Relaxed surfaces of Zn (R-3m)

Miller indices refer to the conventional cell with roughly a = 2.6 Å, c = 21.7 Å. A slab's termination, or an adsorbate's site, needn't be the most stable one. Unless it was free, the lattice is the bulk crystal's, which may come from another functional.

A (0001) slab (Zn6), relaxed in r2SCAN+rVV10 with the first 2 atoms held:
6
Lattice="2.5928 0 0 -1.2964 2.2454 0 0 0 26.1714" pbc="T T F"
Zn 0 0 11.856
Zn 0 1.497 14.315
Zn 0 0 6.99
Zn 0 1.497 9.45
Zn 1.296 0.748 16.751
Zn 0 1.497 19.213

A (10-14) slab (Zn48), relaxed in r2SCAN+rVV10 with the first 22 atoms held:
48
Lattice="2.5928 0 0 0 15.8635 0 0 0 30.5746" pbc="T T F"
Zn 1.296 7.084 11.364
Zn 1.296 15.016 11.364
Zn 0 4.525 11.599
Zn 0 12.457 11.599
Zn 1.296 2.559 13.208
Zn 1.296 10.491 13.208
Zn 0 0 13.443
Zn 0 7.932 13.443
Zn 1.296 5.372 13.678
Zn 1.296 13.304 13.678
Zn 0 3.407 15.287
Zn 0 11.339 15.287
Zn 1.296 0.848 15.522
Zn 1.296 8.779 15.522
Zn 0 6.22 15.757
Zn 0 14.152 15.757
Zn 1.296 4.254 17.367
Zn 1.296 12.186 17.367
Zn 0 1.695 17.602
Zn 0 9.627 17.602
Zn 1.296 7.068 17.836
Zn 1.296 14.999 17.836
Zn 1.296 13.439 6.899
Zn 0 15.721 6.852
Zn 0 11.205 7.257
Zn 0 2.716 7.46
Zn 1.296 5.029 7.714
Zn 1.296 9.192 8.463
Zn 1.296 0.756 8.96
Zn 0 6.948 8.971
Zn 0 14.124 9.243
Zn 1.296 11.691 9.545
Zn 1.296 3.333 9.764
Zn 0 9.636 10.949
Zn 0 1.509 11.184
Zn 0 4.86 19.504
Zn 0 13.154 19.459
Zn 1.296 2.564 19.712
Zn 1.296 9.803 19.819
Zn 0 0.18 19.867
Zn 0 7.393 20.129
Zn 1.296 12.644 21.718
Zn 1.296 5.642 21.788
Zn 0 3.376 22.014
Zn 1.296 1.104 22.124
Zn 0 10.48 22.093
Zn 1.296 8.266 22.3
Zn 0 14.763 22.314

A (10-14) slab (Zn66), relaxed in r2SCAN+rVV10 with the first 24 atoms held:
66
Lattice="2.5928 0 0 0 15.8635 0 0 0 36.8126" pbc="T T F"
Zn 0 3.407 15.287
Zn 0 11.339 15.287
Zn 1.296 0.848 15.522
Zn 1.296 8.779 15.522
Zn 0 6.22 15.757
Zn 0 14.152 15.757
Zn 1.296 4.254 17.367
Zn 1.296 12.186 17.367
Zn 0 1.695 17.602
Zn 0 9.627 17.602
Zn 1.296 7.068 17.836
Zn 1.296 14.999 17.836
Zn 0 5.102 19.446
Zn 0 13.034 19.446
Zn 1.296 2.543 19.681
Zn 1.296 10.474 19.681
Zn 0 7.915 19.916
Zn 0 15.847 19.916
Zn 1.296 5.95 21.525
Zn 1.296 13.881 21.525
Zn 0 3.39 21.76
Zn 0 11.322 21.76
Zn 1.296 0.831 21.995
Zn 1.296 8.763 21.995
Zn 1.296 13.489 6.867
Zn 0 15.765 6.903
Zn 0 11.267 7.19
Zn 0 2.585 7.718
Zn 1.296 4.856 7.869
Zn 1.296 9.235 8.279
Zn 0 6.979 8.643
Zn 1.296 0.654 9.109
Zn 0 14.089 9.254
Zn 1.296 11.747 9.511
Zn 1.296 3.263 10.106
Zn 0 9.793 10.83
Zn 1.296 7.463 11.036
Zn 0 1.351 11.324
Zn 0 5.153 11.266
Zn 1.296 14.855 11.443
Zn 0 12.454 11.668
Zn 1.296 10.463 13.127
Zn 1.296 2.564 13.204
Zn 0 7.972 13.355
Zn 0 15.751 13.536
Zn 1.296 5.422 13.587
Zn 1.296 13.248 13.743
Zn 0 6.771 23.563
Zn 0 14.77 23.699
Zn 1.296 4.262 23.787
Zn 1.296 12.343 23.788
Zn 0 1.688 24.098
Zn 0 9.533 24.163
Zn 1.296 7.36 25.716
Zn 1.296 15.773 25.762
Zn 0 5.09 25.926
Zn 0 12.162 25.991
Zn 1.296 2.751 26.108
Zn 1.296 9.848 26.433
Zn 0 8.135 28.039
Zn 0 15.196 27.999
Zn 1.296 13.016 28.221
Zn 0 3.641 28.346
Zn 1.296 5.896 28.259
Zn 1.296 1.444 28.584
Zn 0 10.818 28.554

A (10-11) slab (Zn21), relaxed in r2SCAN+rVV10 with the first 9 atoms held:
21
Lattice="2.5928 0 0 -1.2964 7.383 0 0 0 28.3339" pbc="T T F"
Zn 0 5.316 11.438
Zn 0 0.455 11.933
Zn 1.296 2.977 12.428
Zn 1.296 5.544 13.672
Zn 1.296 0.683 14.167
Zn 0 3.205 14.662
Zn 0 5.772 15.905
Zn 0 0.911 16.401
Zn 1.296 3.432 16.896
Zn 0 5.135 6.993
Zn -0.001 0.173 7.297
Zn 1.295 2.686 7.594
Zn 1.296 5.253 9.253
Zn 1.295 0.371 9.642
Zn -0.001 2.82 10.048
Zn 1.297 5.929 18.285
Zn 1.297 0.995 18.692
Zn 0 3.496 19.081
Zn 0.001 6.063 20.74
Zn 0.001 1.193 21.037
Zn 1.297 3.614 21.341

A (0 2 -2 13) slab (Zn36), relaxed in r2SCAN+rVV10 with the first 12 atoms held:
36
Lattice="2.5928 0 0 1.2964 17.6203 0 0 0 24.4555" pbc="T T F"
Zn 2.593 1.594 10.714
Zn 2.593 4.47 10.824
Zn 2.593 7.347 10.933
Zn 1.296 9.784 11.65
Zn 1.296 12.66 11.76
Zn 1.296 15.537 11.869
Zn 1.296 0.354 12.586
Zn 1.296 3.23 12.696
Zn 1.296 6.107 12.805
Zn 2.593 8.544 13.522
Zn 2.593 11.42 13.632
Zn 2.593 14.297 13.741
Zn 2.593 9.985 7.142
Zn 2.593 14.376 7.216
Zn 1.296 12.216 7.571
Zn 2.593 7.323 7.671
Zn 1.296 16.502 7.669
Zn 1.296 1.054 8.216
Zn 2.593 3.21 8.246
Zn 1.296 5.362 8.675
Zn 1.296 8.92 9.248
Zn 2.593 11.248 9.787
Zn 2.593 14.049 9.903
Zn 2.593 16.833 10.072
Zn 1.296 16.678 14.384
Zn 2.593 1.841 14.552
Zn 2.593 4.642 14.668
Zn 1.296 6.97 15.208
Zn 1.296 10.529 15.781
Zn 2.593 12.681 16.209
Zn 1.296 14.837 16.239
Zn 2.593 8.568 16.784
Zn 2.593 17.009 16.786
Zn 1.296 3.674 16.884
Zn 2.593 1.515 17.239
Zn 2.593 5.906 17.314

A (10-14) slab (Zn48), relaxed in r2SCAN+rVV10 with the first 22 atoms held:
48
Lattice="2.5928 0 0 0 15.8635 0 0 0 30.5746" pbc="T T F"
Zn 1.296 7.068 11.364
Zn 1.296 14.999 11.364
Zn 0 5.102 12.973
Zn 0 13.034 12.973
Zn 1.296 2.543 13.208
Zn 1.296 10.474 13.208
Zn 0 7.915 13.443
Zn 0 15.847 13.443
Zn 1.296 5.95 15.052
Zn 1.296 13.881 15.052
Zn 0 3.39 15.287
Zn 0 11.322 15.287
Zn 1.296 0.831 15.522
Zn 1.296 8.763 15.522
Zn 0 6.797 17.132
Zn 0 14.729 17.132
Zn 1.296 4.238 17.367
Zn 1.296 12.17 17.367
Zn 0 1.679 17.602
Zn 0 9.61 17.602
Zn 1.296 7.645 19.211
Zn 1.296 15.576 19.211
Zn 0 15.762 6.831
Zn 1.296 13.579 6.929
Zn 0 11.763 8.179
Zn 1.296 5.431 8.443
Zn 1.296 9.662 8.734
Zn 1.296 1 8.785
Zn 0 3.275 8.779
Zn 0 7.502 9.091
Zn 0 14.305 9.274
Zn 1.296 12.237 10.667
Zn 1.296 4.093 10.971
Zn 0 1.586 11.095
Zn 0 9.738 11.092
Zn 0 4.974 19.482
Zn 0 13.126 19.479
Zn 1.296 10.62 19.604
Zn 1.296 2.476 19.908
Zn 0 0.407 21.301
Zn 0 7.21 21.483
Zn 1.296 5.05 21.841
Zn 0 11.438 21.795
Zn 1.296 13.712 21.79
Zn 1.296 9.282 22.132
Zn 0 2.949 22.396
Zn 1.296 1.133 23.645
Zn 0 14.814 23.743

A (02-21) slab (Zn30), relaxed in r2SCAN+rVV10 with the first 10 atoms held:
30
Lattice="2.5928 0 0 -1.2964 14.7091 0 0 0 24.904" pbc="T T F"
Zn 0 12.063 10.582
Zn 1.296 9.601 11.206
Zn 1.296 14.481 11.455
Zn 0 4.652 11.704
Zn 1.296 2.189 12.328
Zn 1.296 7.069 12.576
Zn 1.296 11.949 12.825
Zn 0 9.486 13.449
Zn 0 14.366 13.698
Zn 1.296 4.537 13.946
Zn 0 5.501 7.136
Zn 1.296 3.309 7.393
Zn 0 1.187 7.786
Zn 1.296 7.591 7.838
Zn 1.296 11.919 8.264
Zn 0 9.721 8.533
Zn 0 14.12 9.004
Zn 1.296 5.211 9.528
Zn 0 2.73 9.961
Zn 0 7.425 10.28
Zn 0 2.168 14.616
Zn 1.296 7.851 15.029
Zn 0 12.103 15.286
Zn 0 5.712 15.771
Zn 1.296 14.31 16.089
Zn 1.296 10.176 16.402
Zn 1.296 1.716 16.906
Zn 0 8.15 17.457
Zn 0 3.748 17.836
Zn 1.296 5.974 18.115

A (20-25) slab (Zn30), relaxed in r2SCAN+rVV10 with the first 12 atoms held:
30
Lattice="2.5928 0 0 -1.2964 15.1592 0 0 0 23.9684" pbc="T T F"
Zn 1.296 13.146 10.234
Zn 1.296 0.554 10.352
Zn 0 3.122 10.471
Zn 0 5.844 11.322
Zn 1.296 8.411 11.44
Zn 0 10.978 11.559
Zn 0 13.701 12.41
Zn 0 1.109 12.528
Zn 1.296 3.676 12.647
Zn 1.296 6.398 13.498
Zn 0 8.965 13.616
Zn 1.296 11.533 13.734
Zn 0 5.101 6.856
Zn 1.296 7.321 6.885
Zn 0 9.478 7.386
Zn 1.296 2.966 7.65
Zn 0 0.791 7.988
Zn 0 13.715 8.083
Zn 1.296 5.119 9.231
Zn 1.296 10.732 9.186
Zn 0 7.543 9.304
Zn 1.296 1.977 14.664
Zn 0 4.401 14.737
Zn 1.296 13.947 14.782
Zn 0 10.964 15.886
Zn 1.296 8.729 15.98
Zn 0 6.554 16.318
Zn 1.296 0.042 16.582
Zn 0 2.199 17.083
Zn 1.296 4.419 17.113

A (2 0 -2 11) slab (Zn33), relaxed in r2SCAN+rVV10 with the first 13 atoms held:
33
Lattice="2.5928 0 0 -1.2964 16.8399 0 0 0 24.5943" pbc="T T F"
Zn 1.296 8.969 10.338
Zn 0 3.609 10.769
Zn 0 6.458 10.888
Zn 1.296 1.098 11.318
Zn 1.296 12.577 11.748
Zn 1.296 15.427 11.867
Zn 0 10.067 12.297
Zn 1.296 4.706 12.727
Zn 1.296 7.556 12.846
Zn 0 2.196 13.277
Zn 0 13.675 13.707
Zn 0 16.525 13.826
Zn 1.296 11.165 14.256
Zn 0 15.305 7.387
Zn 1.296 10.614 7.575
Zn 0 8.482 7.926
Zn 1.296 13.133 7.911
Zn 0 4.267 8.042
Zn 1.296 6.388 8.533
Zn 1.296 2.224 8.808
Zn 1.296 16.812 9.114
Zn 0 11.447 9.751
Zn 0 14.346 9.952
Zn 0 5.787 14.642
Zn 0 8.686 14.843
Zn 1.296 3.321 15.48
Zn 0 1.069 15.786
Zn 1.296 13.745 16.062
Zn 0 15.867 16.552
Zn 1.296 7.001 16.683
Zn 0 11.651 16.669
Zn 1.296 9.52 17.019
Zn 0 4.829 17.207

A (10-14) slab (Zn24), relaxed in r2SCAN+rVV10 with the first 10 atoms held:
24
Lattice="2.5928 0 0 0 7.9317 0 0 0 30.3397" pbc="T T F"
Zn 1.296 7.068 11.364
Zn 0 5.102 12.973
Zn 1.296 2.543 13.208
Zn 0 7.915 13.443
Zn 1.296 5.95 15.052
Zn 0 3.39 15.287
Zn 1.296 0.831 15.522
Zn 0 6.797 17.132
Zn 1.296 4.238 17.367
Zn 0 1.679 17.602
Zn 1.296 5.38 7.175
Zn 0 7.524 7.464
Zn 0 3.427 8.193
Zn 1.296 1.313 8.815
Zn 0 5.771 9.591
Zn 1.296 3.881 10.858
Zn 0 1.501 11.106
Zn 1.296 7.753 19.159
Zn 0 5.109 19.543
Zn 1.296 2.701 19.72
Zn 0 0.805 21.319
Zn 1.296 6.494 21.495
Zn 1.296 2.527 22.61
Zn 0 4.675 22.612

A (2 1 -3 16) slab (Zn45), relaxed in r2SCAN+rVV10 with the first 17 atoms held:
45
Lattice="6.8599 0 0 2.94 8.6277 0 0 0 24.7083" pbc="T T F"
Zn 2.94 2.379 10.513
Zn 5.39 8.198 10.583
Zn 6.37 5.511 10.909
Zn 7.35 2.824 11.236
Zn 6.86 0.015 11.305
Zn 3.92 5.956 11.632
Zn 4.41 0.461 12.028
Zn 4.9 3.269 11.958
Zn 8.33 6.401 12.354
Zn 2.45 3.715 12.681
Zn 1.96 0.906 12.75
Zn 5.88 6.847 13.077
Zn 6.86 4.16 13.403
Zn 6.37 1.351 13.473
Zn 3.43 7.292 13.799
Zn 4.41 4.605 14.126
Zn 3.92 1.796 14.195
Zn 4.103 5.564 7.591
Zn 5.117 0.251 7.741
Zn 4.608 2.812 7.673
Zn 8.538 6.3 7.789
Zn 2.213 3.712 7.918
Zn 7.119 2.006 8.028
Zn 2.679 1.113 8.105
Zn 6.06 7.155 8.132
Zn 6.601 4.581 8.161
Zn 3.589 8.062 8.429
Zn 4.435 4.341 9.753
Zn 5.407 1.711 9.973
Zn 7.897 7.519 10.029
Zn 1.914 4.924 10.219
Zn 7.886 7.879 14.49
Zn 1.453 2.464 14.735
Zn 1.903 5.284 14.679
Zn 5.365 8.462 14.955
Zn 6.211 4.741 16.28
Zn 3.199 8.222 16.548
Zn 4.18 3.062 16.604
Zn 3.739 5.648 16.577
Zn 6.601 2.169 16.68
Zn 4.647 0.463 16.79
Zn 8.122 6.503 16.919
Zn 2.252 1.363 17.035
Zn 1.743 3.924 16.968
Zn 5.697 7.238 17.118
